Trigonal Rb2LiIrI6 from first principles

Rb2LiIrI6 was derived from Rb2LiIrBr6 (P-3m1; itself a constructed crystal) by replacing Br by I.

Method
Structure relaxed by r2SCAN in our DFT code. Also run on that structure: evGW0@r2SCAN (VASP). Relaxed separately: PBEsol (our DFT code).

Computing times, on virtual CPUs of a shared AMD EPYC server
Method | k-points | One run
r2SCAN (our DFT code) | 4×4×4 | 55 s on 1 CPU
PBEsol (our DFT code) | 4×4×4 | 28 s on 1 CPU
r2SCAN+SOC (our DFT code) | 4×4×4 | 54 s on 6 CPUs
HSE06 (VASP) | 2×2×2 | not given
DD-RSH-CAM (VASP) | 2×2×2 | not given
evGW0@r2SCAN (VASP) | 2×2×2 | not given
One run is the wall time to compute the 10-atom cell from scratch, at fixed geometry with those k-points, plus any analysis of its bands, orbitals and charges, which differs between methods. One run of DD-RSH-CAM (VASP) leaves out the run for its permittivity.

The evGW0@r2SCAN gap is rough, as its basis and k-mesh aren't fully converged. Spin-orbit coupling is left out of the properties listed below, though the crystal holds I and Ir. The formation energy's elemental references include the I2 molecule.

Structure
The crystal is trigonal (P-3m1). Its primitive cell in extended XYZ format, in Å:
10
Lattice="0 -6.9357 4.0043 0 6.9357 4.0043 -7.0876 0 0" pbc="T T T"
Li 0 0 0
I -5.119 -1.098 1.902
I -1.968 1.098 6.107
I -5.119 -4.739 4.004
I -1.968 4.739 4.004
I -5.119 -1.098 6.107
I -1.968 1.098 1.902
Rb -2.168 -2.312 4.004
Rb -4.92 2.312 4.004
Ir -3.544 0 0

Li has 6 I at 2.95 Å; Ir has 6 I at 2.70 Å.

Stability
At 0 K, r2SCAN finds a vibration that is very soft or unstable.

Properties
Property | r2SCAN | evGW0@r2SCAN | PBEsol
Band gap (eV) | 1.79 | 3.42 | 1.42
Formation energy (eV/atom) | −1.169 | n/a | −1.061
Volume per atom (Å³) | 39.37 | n/a | 37.39
Bulk modulus (GPa) | n/a | n/a | 9
Harmonic-mean electron mass (m_e) | 0.805 | n/a | 0.721
Harmonic-mean hole mass (m_e) | n/a | n/a | 1.85

In r2SCAN the gap is indirect; the valence edge is mainly Ir d and I p; the conduction edge is mainly Ir d and I p.